Relaxed point defects in GeN2 (Pa-3)

Each is one defect in a periodic cell, named by the atoms that it adds and removes. Nearby atoms may have rearranged, and its site needn't be the most stable one. Unless it was free, the lattice is the bulk crystal's, which may come from another functional.

One Ge vacancy (Ge35N72, charge -2, atomic moments summing to 1.5 μB), loosely relaxed in r2SCAN:
107
Lattice="0 -4.6783 -9.3565 -9.3565 0 4.6783 -4.6783 9.3565 0" pbc="T T T"
N -2.762 -2.76 -7.432
N -4.259 -0.424 -7.433
N -4.243 4.235 -7.367
Ge -6.986 4.67 -7.061
Ge -4.677 -2.346 -7.016
Ge -2.339 -0.003 -7.026
Ge -4.672 2.375 -7.048
N -5.092 -4.26 -6.603
N -6.597 -1.91 -6.606
N -1.924 -1.922 -6.594
N -5.094 0.423 -6.603
N -6.599 2.748 -6.594
N -5.078 5.073 -6.584
N -7.366 -4.242 -5.121
N -8.958 -1.904 -5.08
N -4.257 -1.922 -5.094
N -7.431 0.419 -5.096
N -2.76 0.418 -5.102
N -4.26 2.75 -5.085
N -8.933 2.753 -5.1
N -7.428 5.095 -5.104
Ge -7.047 -2.382 -4.684
Ge -2.331 -2.339 -4.683
Ge -9.36 0.009 -4.68
Ge -4.677 -0.004 -4.682
Ge -7.012 2.34 -4.685
Ge -2.339 2.339 -4.681
Ge -11.736 2.373 -4.687
Ge -9.344 4.682 -4.685
Ge -4.672 4.68 -4.67
N -5.089 -2.755 -4.253
N -11.278 -0.415 -4.262
N -6.598 -0.429 -4.262
N -1.924 -0.424 -4.269
N -9.78 1.926 -4.266
N -5.098 1.915 -4.252
N -11.258 4.278 -4.283
N -6.599 4.256 -4.257
N -5.093 6.603 -4.254
N -9.794 -2.69 -4.247
N -7.436 -2.758 -2.759
N -8.931 -0.412 -2.758
N -4.252 -0.419 -2.759
N -12.107 1.913 -2.762
N -7.435 1.92 -2.762
N -2.765 1.926 -2.76
N -8.935 4.261 -2.757
N -4.265 4.258 -2.757
N -7.431 6.6 -2.759
Ge -9.361 -2.371 -2.384
Ge -11.738 4.674 -2.371
Ge -4.677 -2.341 -2.341
Ge -7.019 -0.006 -2.346
Ge -2.296 0.003 -2.311
Ge -9.362 2.342 -2.348
Ge -4.672 2.335 -2.335
Ge -7.016 4.682 -2.337
Ge -4.671 7.048 -2.298
N -6.601 -1.922 -1.922
N -9.77 0.419 -1.924
N -5.099 0.415 -1.927
N -11.27 2.751 -1.923
N -6.6 2.756 -1.921
N -1.928 2.764 -1.921
N -9.782 5.094 -1.924
N -5.104 5.089 -1.923
N -6.596 7.436 -1.922
N -8.941 -1.927 -0.428
N -7.434 0.421 -0.426
N -2.776 0.4 -0.4
N -8.937 2.761 -0.43
N -4.254 2.751 -0.417
N -12.109 5.101 -0.413
N -7.435 5.105 -0.42
N -2.756 5.093 -0.419
N -8.945 7.432 -0.429
N -4.24 7.368 -0.435
Ge -9.361 -0.003 -0.011
Ge -4.689 -0.006 0.003
Ge -7.022 2.337 0.002
Ge -2.298 2.305 0.005
Ge -9.357 4.681 -0.002
Ge -4.674 4.668 -0.002
Ge -11.703 7.015 0.001
Ge -6.988 7.058 0.003
N -6.605 -0.418 0.421
N -9.775 1.927 0.404
N -5.101 1.924 0.418
N -11.273 4.26 0.421
N -6.603 4.257 0.414
N -9.776 6.599 0.412
N -5.076 6.582 0.398
N -6.668 8.919 0.438
N -8.957 -0.395 1.902
N -7.435 1.929 1.912
N -8.939 4.254 1.92
N -12.108 6.599 1.912
N -7.437 6.588 1.924
N -8.942 8.939 1.922
Ge -11.694 4.68 2.344
Ge -7.016 4.678 2.337
Ge -9.356 7.024 2.333
Ge -7.048 0.006 2.378
Ge -9.362 2.303 2.366
N -9.791 0.442 2.686
N -9.774 5.101 2.751
N -11.27 7.437 2.75

One Ge vacancy (Ge35N72, charge -4), loosely relaxed in r2SCAN:
107
Lattice="0 -4.6783 -9.3565 -9.3565 0 4.6783 -4.6783 9.3565 0" pbc="T T T"
N -2.768 -2.76 -7.426
N -4.258 -0.43 -7.432
N -4.229 4.219 -7.354
Ge -4.662 2.394 -7.06
Ge -6.976 4.662 -7.082
Ge -4.68 -2.351 -7.015
Ge -2.337 -0.006 -7.032
N -5.098 -4.26 -6.606
N -6.6 -1.906 -6.613
N -1.929 -1.923 -6.587
N -5.093 0.423 -6.603
N -6.595 2.741 -6.588
N -5.082 5.07 -6.567
N -7.356 -4.229 -5.132
N -8.96 -1.892 -5.081
N -4.256 -1.923 -5.091
N -7.428 0.422 -5.096
N -2.761 0.416 -5.105
N -8.927 2.747 -5.099
N -4.255 2.745 -5.084
N -7.43 5.091 -5.104
Ge -7.061 -2.406 -4.694
Ge -2.328 -2.343 -4.681
Ge -9.361 -0.006 -4.677
Ge -4.68 -0.007 -4.681
Ge -7.01 2.336 -4.684
Ge -11.758 2.381 -4.696
Ge -9.354 4.681 -4.688
Ge -4.675 4.685 -4.679
N -11.283 -0.42 -4.262
N -6.599 -0.434 -4.263
N -1.927 -0.43 -4.272
N -9.78 1.921 -4.264
N -11.24 4.274 -4.282
N -6.603 4.252 -4.252
N -5.088 -2.754 -4.246
N -9.806 -2.686 -4.229
N -5.093 1.913 -4.245
N -5.093 6.608 -4.244
N -7.437 -2.764 -2.763
N -8.924 -0.41 -2.753
N -4.246 -0.415 -2.76
N -12.1 1.907 -2.761
N -7.434 1.92 -2.762
N -2.772 1.931 -2.76
N -8.931 4.262 -2.752
N -4.266 4.257 -2.76
N -7.432 6.601 -2.757
Ge -9.369 -2.387 -2.404
Ge -9.361 2.34 -2.351
Ge -11.764 4.662 -2.382
Ge -4.678 -2.339 -2.341
Ge -7.019 -0.009 -2.349
Ge -2.27 0.014 -2.297
Ge -4.673 2.338 -2.332
Ge -7.014 4.686 -2.335
Ge -4.664 7.065 -2.278
N -6.603 -1.926 -1.927
N -9.768 0.421 -1.92
N -5.102 0.416 -1.929
N -11.262 2.746 -1.923
N -6.601 2.757 -1.92
N -1.934 2.77 -1.922
N -9.788 5.093 -1.922
N -5.11 5.088 -1.928
N -6.598 7.438 -1.921
N -4.227 7.364 -0.453
N -8.943 -1.93 -0.439
N -7.428 0.424 -0.432
N -2.792 0.405 -0.399
N -8.939 2.764 -0.438
N -4.253 2.756 -0.418
N -12.106 5.107 -0.409
N -7.436 5.113 -0.419
N -2.753 5.099 -0.421
N -8.949 7.427 -0.436
Ge -9.356 -0.007 -0.001
Ge -4.676 -0.006 0.006
Ge -11.694 2.34 -0.003
Ge -7.023 2.339 0.001
Ge -2.274 2.297 0.013
Ge -9.356 4.683 -0.001
Ge -4.672 4.683 -0.004
Ge -11.708 7.019 -0.002
Ge -6.974 7.088 0.012
N -6.6 -0.415 0.42
N -9.777 1.933 0.402
N -5.105 1.929 0.417
N -11.273 4.262 0.424
N -6.608 4.256 0.414
N -9.781 6.597 0.41
N -5.075 6.569 0.398
N -6.675 8.909 0.45
N -8.951 -0.392 1.886
N -7.44 1.935 1.905
N -8.94 4.253 1.92
N -12.103 6.602 1.906
N -7.435 6.581 1.93
N -8.937 8.937 1.927
Ge -11.698 4.685 2.349
Ge -7.017 4.677 2.338
Ge -9.354 7.027 2.333
Ge -7.057 0.015 2.397
Ge -9.372 2.282 2.378
N -9.805 0.458 2.672
N -9.776 5.105 2.749
N -11.265 7.439 2.745

One Ge vacancy (Ge35N72, charge -1, atomic moments summing to 2.3 μB), loosely relaxed in r2SCAN:
107
Lattice="0 -4.6783 -9.3565 -9.3565 0 4.6783 -4.6783 9.3565 0" pbc="T T T"
N -2.763 -2.756 -7.432
N -4.263 -0.419 -7.435
N -4.243 4.24 -7.369
Ge -4.68 -2.344 -7.014
Ge -2.34 0.002 -7.024
Ge -4.666 2.38 -7.04
Ge -6.984 4.683 -7.035
N -5.09 -4.264 -6.602
N -6.604 -1.919 -6.597
N -1.924 -1.918 -6.594
N -5.096 0.427 -6.604
N -6.595 2.757 -6.598
N -5.076 5.077 -6.583
N -7.332 -4.254 -5.126
N -8.962 -1.929 -5.077
N -4.259 -1.92 -5.096
N -7.435 0.418 -5.099
N -2.761 0.419 -5.105
N -8.931 2.756 -5.101
N -4.258 2.753 -5.084
N -7.426 5.097 -5.098
Ge -7.04 -2.367 -4.673
Ge -2.332 -2.334 -4.68
Ge -9.359 0.015 -4.681
Ge -4.676 0 -4.681
Ge -7.009 2.342 -4.684
Ge -11.716 2.358 -4.684
Ge -9.329 4.684 -4.684
Ge -4.672 4.68 -4.667
N -5.09 -2.755 -4.258
N -11.278 -0.413 -4.263
N -6.6 -0.423 -4.264
N -1.923 -0.423 -4.274
N -9.774 1.927 -4.267
N -5.096 1.918 -4.254
N -11.263 4.273 -4.282
N -6.598 4.257 -4.254
N -5.094 6.602 -4.256
N -9.807 -2.677 -4.243
N -7.436 -2.76 -2.76
N -8.935 -0.414 -2.761
N -4.253 -0.418 -2.755
N -12.104 1.917 -2.763
N -7.434 1.921 -2.762
N -2.767 1.922 -2.759
N -8.939 4.264 -2.758
N -4.263 4.258 -2.753
N -7.432 6.6 -2.757
Ge -9.358 -2.367 -2.368
Ge -11.739 4.676 -2.353
Ge -4.678 -2.34 -2.341
Ge -7.02 -0.005 -2.347
Ge -2.296 0.001 -2.329
Ge -9.359 2.343 -2.345
Ge -4.674 2.334 -2.337
Ge -7.014 4.682 -2.336
Ge -4.675 7.044 -2.314
N -6.601 -1.922 -1.924
N -9.771 0.419 -1.928
N -5.095 0.414 -1.925
N -11.267 2.755 -1.924
N -6.599 2.756 -1.92
N -1.93 2.76 -1.919
N -9.781 5.095 -1.927
N -5.099 5.091 -1.921
N -6.597 7.438 -1.921
N -8.941 -1.926 -0.426
N -7.435 0.419 -0.428
N -2.77 0.405 -0.4
N -4.26 2.749 -0.415
N -8.937 2.758 -0.428
N -12.11 5.1 -0.408
N -7.434 5.1 -0.418
N -2.756 5.09 -0.419
N -8.945 7.432 -0.424
N -4.227 7.354 -0.439
Ge -9.361 -0.004 -0.015
Ge -4.704 -0.007 0.001
Ge -11.695 2.339 -0.002
Ge -7.024 2.335 0.001
Ge -2.318 2.319 0.002
Ge -9.358 4.677 -0.002
Ge -4.674 4.661 -0.001
Ge -11.703 7.011 -0.002
Ge -6.995 7.044 -0.008
N -6.607 -0.421 0.415
N -9.776 1.923 0.402
N -5.102 1.921 0.419
N -11.273 4.259 0.424
N -6.599 4.258 0.417
N -9.776 6.597 0.414
N -5.072 6.606 0.395
N -6.701 8.931 0.444
N -8.959 -0.399 1.901
N -7.438 1.92 1.916
N -8.937 4.25 1.922
N -12.109 6.596 1.913
N -7.43 6.596 1.915
N -8.945 8.942 1.919
Ge -11.693 4.676 2.343
Ge -7.016 4.678 2.337
Ge -9.353 7.022 2.332
Ge -7.05 -0.007 2.353
Ge -9.367 2.297 2.358
N -9.791 0.438 2.687
N -11.27 7.434 2.75
N -9.77 5.096 2.752

One Ge vacancy (Ge35N72, charge -3, atomic moments summing to 0.8 μB), loosely relaxed in r2SCAN:
107
Lattice="0 -4.6783 -9.3565 -9.3565 0 4.6783 -4.6783 9.3565 0" pbc="T T T"
N -2.767 -2.759 -7.433
N -4.26 -0.421 -7.432
N -4.227 4.221 -7.357
Ge -6.973 4.668 -7.072
Ge -4.681 -2.347 -7.016
Ge -2.337 -0.004 -7.025
Ge -4.66 2.396 -7.045
N -5.097 -4.26 -6.606
N -6.6 -1.908 -6.61
N -1.928 -1.923 -6.595
N -5.094 0.429 -6.601
N -6.596 2.745 -6.59
N -5.079 5.071 -6.571
N -7.371 -4.242 -5.123
N -8.961 -1.905 -5.084
N -4.257 -1.92 -5.095
N -7.43 0.417 -5.096
N -2.761 0.416 -5.105
N -4.258 2.745 -5.08
N -8.929 2.75 -5.1
N -7.433 5.094 -5.105
Ge -7.053 -2.397 -4.689
Ge -2.328 -2.34 -4.682
Ge -9.358 0.003 -4.68
Ge -4.676 -0.004 -4.679
Ge -7.009 2.34 -4.684
Ge -11.735 2.381 -4.684
Ge -9.351 4.683 -4.686
Ge -4.675 4.683 -4.68
N -5.089 -2.753 -4.253
N -11.279 -0.418 -4.263
N -6.598 -0.434 -4.264
N -1.926 -0.43 -4.274
N -9.776 1.922 -4.266
N -11.248 4.278 -4.282
N -6.605 4.256 -4.253
N -9.8 -2.684 -4.239
N -5.097 1.913 -4.245
N -5.094 6.607 -4.247
N -7.435 -2.762 -2.761
N -8.929 -0.417 -2.757
N -4.248 -0.417 -2.758
N -12.099 1.909 -2.761
N -7.434 1.92 -2.762
N -2.772 1.931 -2.76
N -8.934 4.261 -2.755
N -4.266 4.26 -2.758
N -7.432 6.601 -2.757
Ge -9.362 -2.387 -2.382
Ge -11.758 4.662 -2.371
Ge -4.677 -2.34 -2.341
Ge -7.017 -0.009 -2.346
Ge -2.276 0.014 -2.31
Ge -9.361 2.342 -2.348
Ge -4.673 2.336 -2.335
Ge -7.017 4.686 -2.337
Ge -4.671 7.063 -2.3
N -6.601 -1.924 -1.924
N -9.768 0.417 -1.923
N -5.1 0.416 -1.928
N -11.261 2.745 -1.922
N -6.6 2.757 -1.92
N -1.934 2.768 -1.921
N -9.786 5.094 -1.925
N -5.105 5.094 -1.924
N -6.598 7.439 -1.921
N -8.94 -1.93 -0.435
N -7.428 0.421 -0.429
N -2.784 0.4 -0.4
N -8.936 2.763 -0.438
N -4.257 2.756 -0.417
N -12.107 5.107 -0.408
N -7.436 5.111 -0.419
N -2.755 5.094 -0.419
N -8.945 7.43 -0.428
N -4.234 7.361 -0.443
Ge -9.357 -0.006 -0.001
Ge -4.681 -0.006 0.003
Ge -11.695 2.339 -0.002
Ge -7.024 2.337 0.002
Ge -2.299 2.296 0.002
Ge -9.358 4.681 -0.004
Ge -4.676 4.674 -0.002
Ge -11.705 7.017 0
Ge -6.982 7.075 0.007
N -6.6 -0.417 0.422
N -9.776 1.931 0.398
N -5.105 1.927 0.418
N -11.272 4.262 0.423
N -6.604 4.26 0.413
N -9.777 6.597 0.413
N -5.073 6.582 0.402
N -6.662 8.919 0.441
N -8.956 -0.394 1.89
N -7.438 1.932 1.908
N -8.939 4.249 1.919
N -12.106 6.6 1.913
N -7.434 6.584 1.928
N -8.938 8.938 1.923
Ge -11.696 4.681 2.342
Ge -7.016 4.678 2.337
Ge -9.353 7.025 2.334
Ge -7.061 0.009 2.39
Ge -9.373 2.281 2.363
N -9.808 0.456 2.676
N -9.773 5.099 2.75
N -11.266 7.436 2.752

One Ge vacancy (Ge35N72, charge +1, atomic moments summing to 0.7 μB), loosely relaxed in r2SCAN:
107
Lattice="0 -4.6783 -9.3565 -9.3565 0 4.6783 -4.6783 9.3565 0" pbc="T T T"
N -2.753 -2.762 -7.433
N -4.263 -0.42 -7.435
N -4.253 4.244 -7.336
Ge -4.677 -2.345 -7.011
Ge -2.341 0.002 -7.023
Ge -4.678 2.354 -7.031
Ge -7.001 4.677 -7.028
N -5.087 -4.266 -6.601
N -6.6 -1.919 -6.594
N -1.92 -1.922 -6.596
N -5.095 0.419 -6.607
N -6.598 2.756 -6.604
N -5.076 5.078 -6.605
N -7.316 -4.248 -5.111
N -8.962 -1.928 -5.07
N -4.26 -1.925 -5.094
N -7.433 0.42 -5.097
N -2.758 0.419 -5.104
N -8.943 2.759 -5.1
N -4.264 2.753 -5.082
N -7.423 5.095 -5.101
Ge -7.036 -2.339 -4.667
Ge -2.332 -2.334 -4.683
Ge -9.355 0.019 -4.683
Ge -4.674 -0.001 -4.683
Ge -7.008 2.338 -4.683
Ge -2.339 2.338 -4.68
Ge -11.72 2.352 -4.685
Ge -9.319 4.686 -4.687
Ge -4.67 4.674 -4.652
N -5.09 -2.755 -4.262
N -9.778 -2.701 -4.262
N -11.279 -0.406 -4.264
N -6.599 -0.418 -4.263
N -1.921 -0.421 -4.272
N -9.778 1.932 -4.27
N -5.094 1.917 -4.258
N -11.305 4.285 -4.279
N -6.596 4.256 -4.264
N -5.091 6.602 -4.265
N -7.433 -2.752 -2.756
N -8.936 -0.405 -2.76
N -4.257 -0.419 -2.757
N -12.112 1.925 -2.765
N -7.434 1.922 -2.76
N -2.756 1.916 -2.756
N -8.947 4.264 -2.759
N -4.264 4.259 -2.751
N -7.432 6.595 -2.762
Ge -9.358 -2.348 -2.382
Ge -4.679 -2.34 -2.343
Ge -7.022 0.002 -2.343
Ge -2.318 -0.01 -2.341
Ge -9.364 2.347 -2.346
Ge -4.669 2.329 -2.337
Ge -11.717 4.691 -2.341
Ge -7.014 4.674 -2.34
Ge -4.68 7.023 -2.315
N -6.602 -1.918 -1.92
N -9.771 0.419 -1.93
N -5.089 0.413 -1.923
N -11.279 2.764 -1.927
N -6.599 2.756 -1.921
N -1.921 2.755 -1.919
N -9.775 5.096 -1.925
N -5.097 5.085 -1.921
N -6.6 7.43 -1.926
N -8.945 -1.924 -0.419
N -7.438 0.421 -0.419
N -2.732 0.391 -0.403
N -4.251 2.742 -0.412
N -8.941 2.76 -0.422
N -12.114 5.099 -0.408
N -7.433 5.096 -0.419
N -2.757 5.085 -0.416
N -8.947 7.432 -0.424
N -4.25 7.351 -0.429
Ge -9.365 0.003 -0.03
Ge -4.714 -0.008 0.003
Ge -7.025 2.338 0.001
Ge -2.297 2.323 0.006
Ge -4.675 4.648 -0.001
Ge -9.361 4.678 0.002
Ge -11.704 7.013 0
Ge -7.008 7.019 -0.016
N -6.61 -0.418 0.42
N -9.768 1.922 0.404
N -5.089 1.918 0.418
N -11.277 4.259 0.421
N -6.599 4.262 0.414
N -9.774 6.603 0.411
N -5.072 6.611 0.391
N -6.716 8.924 0.427
N -8.957 -0.399 1.932
N -7.433 1.923 1.921
N -8.938 4.259 1.923
N -12.115 6.601 1.915
N -7.43 6.599 1.91
N -8.948 8.943 1.92
Ge -7.035 -0.001 2.345
Ge -11.691 4.675 2.341
Ge -7.015 4.679 2.338
Ge -9.356 7.022 2.329
Ge -9.352 2.326 2.359
N -9.782 0.432 2.664
N -9.769 5.1 2.75
N -11.281 7.439 2.752

One N vacancy (Ge36N71, charge +1), relaxed in r2SCAN:
107
Lattice="0 -4.6783 -9.3565 -9.3565 0 4.6783 -4.6783 9.3565 0" pbc="T T T"
N -2.761 -2.759 -7.441
N -4.26 -0.417 -7.44
N -4.212 4.319 -7.421
Ge -4.668 -2.342 -7.038
Ge -2.355 0.014 -7.017
Ge -4.68 2.336 -7.012
Ge -7.022 4.675 -7.02
N -5.099 -4.26 -6.601
N -6.588 -1.912 -6.64
N -1.96 -1.909 -6.585
N -5.098 0.419 -6.6
N -6.593 2.766 -6.597
N -5.069 5.13 -6.586
N -8.904 -1.909 -5.069
N -4.267 -1.919 -5.108
N -7.437 0.421 -5.109
N -2.758 0.42 -5.092
N -8.94 2.758 -5.101
N -4.256 2.759 -5.097
N -7.433 5.1 -5.101
N -7.424 -4.213 -5.041
Ge -6.958 -2.288 -4.801
Ge -9.341 -4.661 -4.662
Ge -9.359 0.01 -4.682
Ge -4.67 0.007 -4.675
Ge -11.697 2.337 -4.687
Ge -7.016 2.338 -4.671
Ge -2.339 2.325 -4.653
Ge -9.348 4.674 -4.683
Ge -4.679 4.677 -4.664
Ge -2.359 -2.341 -4.645
N -5.101 -2.758 -4.27
N -11.276 -0.42 -4.257
N -6.603 -0.416 -4.279
N -1.92 -0.422 -4.254
N -9.779 1.925 -4.259
N -5.096 1.921 -4.26
N -6.597 4.259 -4.261
N -5.108 6.598 -4.254
N -9.718 -2.743 -4.213
N -11.266 4.284 -4.228
N -8.948 -0.425 -2.756
N -4.264 -0.423 -2.761
N -12.117 1.918 -2.759
N -7.43 1.893 -2.761
N -8.935 4.248 -2.761
N -4.258 4.258 -2.755
N -2.753 1.916 -2.745
N -7.459 6.597 -2.749
Ge -9.478 -2.28 -2.282
Ge -4.764 -2.333 -2.337
Ge -7.016 -0.09 -2.333
Ge -2.343 -0.007 -2.329
Ge -9.327 2.319 -2.34
Ge -4.684 2.333 -2.337
Ge -11.638 4.556 -2.279
Ge -7.017 4.68 -2.338
Ge -4.674 7.019 -2.334
N -6.674 -1.997 -1.993
N -9.785 0.411 -1.917
N -5.102 0.413 -1.925
N -11.264 2.718 -1.907
N -6.602 2.746 -1.927
N -1.914 2.761 -1.913
N -9.769 5.077 -1.925
N -5.097 5.098 -1.919
N -6.607 7.432 -1.921
N -8.956 -1.924 -0.41
N -7.443 0.41 -0.425
N -2.747 0.427 -0.412
N -8.937 2.754 -0.419
N -4.259 2.758 -0.421
N -12.111 5.087 -0.42
N -7.435 5.098 -0.421
N -2.758 5.099 -0.418
N -8.939 7.43 -0.425
N -4.253 7.45 -0.41
Ge -11.688 7.016 -0.083
Ge -9.355 0.008 0.013
Ge -4.684 -0.009 -0.01
Ge -7.015 2.33 -0.016
Ge -2.346 2.347 -0.004
Ge -9.346 4.677 0.009
Ge -4.68 4.68 -0.003
Ge -7.019 7.022 -0.007
N -6.604 -0.429 0.413
N -9.773 1.92 0.423
N -5.097 1.916 0.414
N -11.27 4.249 0.418
N -6.596 4.258 0.415
N -9.776 6.593 0.413
N -5.093 6.612 0.426
N -6.585 8.946 0.426
N -8.932 -0.415 1.936
N -7.436 1.915 1.908
N -8.934 4.257 1.926
N -12.117 6.603 1.904
N -7.432 6.611 1.914
N -8.939 8.938 1.916
Ge -7.011 -0.007 2.323
Ge -9.356 2.337 2.337
Ge -11.698 4.689 2.339
Ge -7.016 4.701 2.319
Ge -9.361 7.021 2.33
N -9.769 0.425 2.773
N -9.775 5.097 2.759
N -11.283 7.439 2.751

One N vacancy (Ge36N71, charge -1), relaxed in r2SCAN:
107
Lattice="0 -4.6783 -9.3565 -9.3565 0 4.6783 -4.6783 9.3565 0" pbc="T T T"
N -2.755 -2.76 -7.436
N -4.259 -0.424 -7.433
N -4.295 4.225 -7.442
Ge -4.684 -2.341 -7.008
Ge -7.021 -0.012 -7.005
Ge -2.332 -0.01 -7.018
Ge -4.685 2.325 -7.014
Ge -7.026 4.672 -7.02
N -5.094 -4.257 -6.592
N -6.611 -1.927 -6.565
N -1.896 -1.932 -6.606
N -5.098 0.412 -6.595
N -6.603 2.743 -6.587
N -5.116 5.055 -6.605
N -7.444 -4.294 -5.125
N -8.98 -1.924 -5.118
N -4.268 -1.923 -5.092
N -7.434 0.41 -5.087
N -2.758 0.417 -5.105
N -8.939 2.758 -5.095
N -4.26 2.755 -5.101
N -7.436 5.097 -5.098
Ge -2.337 -2.34 -4.678
Ge -9.357 -0.004 -4.673
Ge -4.68 -0.005 -4.67
Ge -11.701 2.33 -4.686
Ge -7.02 2.333 -4.663
Ge -9.358 4.683 -4.676
Ge -4.677 4.678 -4.684
Ge -7.055 -2.367 -4.618
N -9.809 -2.761 -4.298
N -11.28 -0.421 -4.259
N -1.917 -0.42 -4.265
N -9.779 1.919 -4.258
N -5.097 1.921 -4.26
N -11.284 4.24 -4.296
N -6.597 4.258 -4.257
N -5.09 6.599 -4.271
N -5.095 -2.761 -4.241
N -6.599 -0.419 -4.248
N -8.921 -0.418 -2.761
N -4.244 -0.393 -2.755
N -12.115 1.918 -2.762
N -2.756 1.928 -2.773
N -8.945 4.265 -2.756
N -4.261 4.259 -2.761
N -7.446 6.604 -2.758
N -7.434 1.91 -2.748
Ge -9.298 -2.377 -2.372
Ge -11.726 4.726 -2.374
Ge -4.746 -2.305 -2.307
Ge -6.984 -0.068 -2.305
Ge -2.341 -0.001 -2.344
Ge -9.355 2.341 -2.34
Ge -4.675 2.344 -2.342
Ge -7.023 4.688 -2.339
Ge -4.671 7.014 -2.348
N -9.772 0.409 -1.925
N -5.064 0.464 -1.919
N -11.285 2.777 -1.934
N -6.602 2.762 -1.919
N -1.924 2.767 -1.938
N -9.775 5.104 -1.921
N -5.097 5.096 -1.923
N -6.596 7.433 -1.925
N -6.494 -1.815 -1.819
N -8.93 -1.922 -0.422
N -7.434 0.436 -0.395
N -2.76 0.418 -0.421
N -8.94 2.762 -0.421
N -4.26 2.765 -0.415
N -12.119 5.112 -0.427
N -7.434 5.094 -0.416
N -2.761 5.096 -0.421
N -8.894 7.435 -0.386
N -4.264 7.427 -0.423
Ge -11.661 7.049 -0.076
Ge -9.352 -0.005 -0.007
Ge -4.682 -0.005 -0.006
Ge -11.697 2.344 -0.014
Ge -7.018 2.339 0.004
Ge -2.349 2.34 -0.007
Ge -9.359 4.684 -0.004
Ge -4.68 4.675 0
Ge -7.015 7.013 0.004
Ge -4.685 9.352 -0.005
N -9.779 1.921 0.411
N -5.096 1.925 0.425
N -11.28 4.264 0.4
N -6.598 4.253 0.423
N -9.751 6.599 0.432
N -5.1 6.589 0.417
N -6.598 8.936 0.417
N -6.597 -0.388 0.459
N -8.941 -0.423 1.916
N -7.44 1.925 1.932
N -8.94 4.256 1.92
N -12.108 6.597 1.899
N -7.435 6.585 1.931
N -8.937 8.939 1.924
Ge -7.017 -0.001 2.334
Ge -9.363 2.337 2.329
Ge -11.695 4.688 2.327
Ge -9.357 7.014 2.339
N -11.279 7.426 2.75
N -9.781 0.414 2.75
N -9.775 5.095 2.762

One N vacancy (Ge36N71, charge -3), loosely relaxed in r2SCAN:
107
Lattice="0 -4.6783 -9.3565 -9.3565 0 4.6783 -4.6783 9.3565 0" pbc="T T T"
N -4.31 4.215 -7.461
N -2.789 -2.749 -7.436
N -4.25 -0.41 -7.433
Ge -4.74 -2.328 -6.99
Ge -7.004 -0.064 -6.984
Ge -2.344 0.005 -7.021
Ge -4.68 2.339 -7.027
Ge -7.022 4.686 -7.021
N -5.096 -4.255 -6.601
N -6.583 -1.903 -6.636
N -1.922 -1.919 -6.613
N -5.092 0.425 -6.595
N -6.609 2.741 -6.592
N -5.126 5.063 -6.607
N -7.443 -4.32 -5.107
N -9.005 -1.938 -5.112
N -4.297 -1.938 -5.063
N -7.426 0.382 -5.069
N -2.773 0.419 -5.102
N -8.93 2.75 -5.103
N -4.261 2.756 -5.107
N -7.445 5.096 -5.097
Ge -2.347 -2.338 -4.69
Ge -9.345 -0.034 -4.674
Ge -4.713 -0.03 -4.665
Ge -11.694 2.316 -4.715
Ge -7.022 2.323 -4.677
Ge -9.386 4.686 -4.679
Ge -4.668 4.688 -4.718
N -9.894 -2.78 -4.366
N -11.264 4.139 -4.381
N -11.291 -0.416 -4.266
N -1.921 -0.415 -4.27
N -9.768 1.906 -4.27
N -5.097 1.923 -4.266
N -6.591 4.258 -4.269
N -5.095 6.609 -4.285
N -5.099 -2.783 -4.184
N -6.606 -0.428 -4.199
Ge -7.206 -2.555 -3.776
N -4.232 -0.391 -2.753
N -8.957 -0.345 -2.751
N -12.114 1.921 -2.772
N -7.43 1.93 -2.752
N -2.756 1.934 -2.787
N -4.258 4.262 -2.78
N -7.419 6.608 -2.76
N -8.905 4.259 -2.749
Ge -9.319 -2.315 -2.434
Ge -4.67 2.346 -2.357
Ge -11.653 4.733 -2.43
Ge -7.006 4.684 -2.351
Ge -4.665 7.017 -2.364
Ge -6.992 -0.005 -2.312
Ge -2.334 0.008 -2.349
Ge -9.36 2.359 -2.346
Ge -9.354 7.031 -2.296
N -1.93 2.774 -1.95
N -6.472 -1.801 -1.876
N -9.796 0.474 -1.915
N -5.053 0.467 -1.918
N -11.283 2.784 -1.945
N -6.588 2.769 -1.923
N -9.695 5.091 -1.873
N -5.091 5.097 -1.937
N -6.579 7.441 -1.926
N -8.936 -1.907 -0.441
N -7.431 0.437 -0.409
N -2.77 0.409 -0.43
N -8.935 2.763 -0.42
N -4.261 2.765 -0.43
N -12.114 5.116 -0.442
N -7.413 5.101 -0.427
N -2.766 5.095 -0.438
N -8.891 7.441 -0.389
N -4.266 7.414 -0.441
Ge -11.676 7.039 -0.092
Ge -9.354 0.007 -0.014
Ge -4.68 0.004 -0.007
Ge -7.012 2.345 0.004
Ge -2.365 2.341 -0.018
Ge -11.694 2.353 -0.025
Ge -9.337 4.679 -0.005
Ge -4.682 4.674 -0.002
Ge -7.008 7.01 0.008
N -6.597 -0.396 0.439
N -9.774 1.927 0.419
N -5.091 1.921 0.406
N -11.275 4.273 0.393
N -6.581 4.263 0.409
N -9.757 6.603 0.418
N -5.1 6.58 0.401
N -6.605 8.93 0.41
N -8.94 -0.42 1.9
N -7.424 1.939 1.895
N -8.934 4.26 1.911
N -12.107 6.594 1.869
N -7.435 6.571 1.929
N -8.937 8.94 1.919
Ge -11.689 4.683 2.305
Ge -9.358 7.013 2.332
Ge -7.02 0.034 2.359
Ge -9.327 2.341 2.362
N -9.778 0.41 2.738
N -11.278 7.419 2.719
N -9.772 5.097 2.751
Ge -9.355 -0.004 4.67
